Relaxed crystal structures

Ga2UO6 (P-31m), relaxed in r2SCAN:
{"group": "P-31m", "cell": {"a": 5.001, "c": 4.637}, "sites": [["U", "1a", 0, 0, 0], ["Ga", "2d", "1/3", "2/3", 0.5], ["O", "6k", 0.3407, 0, 0.2654]]}

BeUO4 (Cmcm), relaxed in r2SCAN:
{"group": "Cmcm", "cell": {"a": 5.406, "b": 7.671, "c": 7.094}, "sites": [["U", "4a", 0, 0, 0], ["Be", "4c", 0, 0.3615, 0.25], ["O", "8f", 0, 0.2413, 0.0563], ["O", "8g", 0.2572, 0.469, 0.25]]}
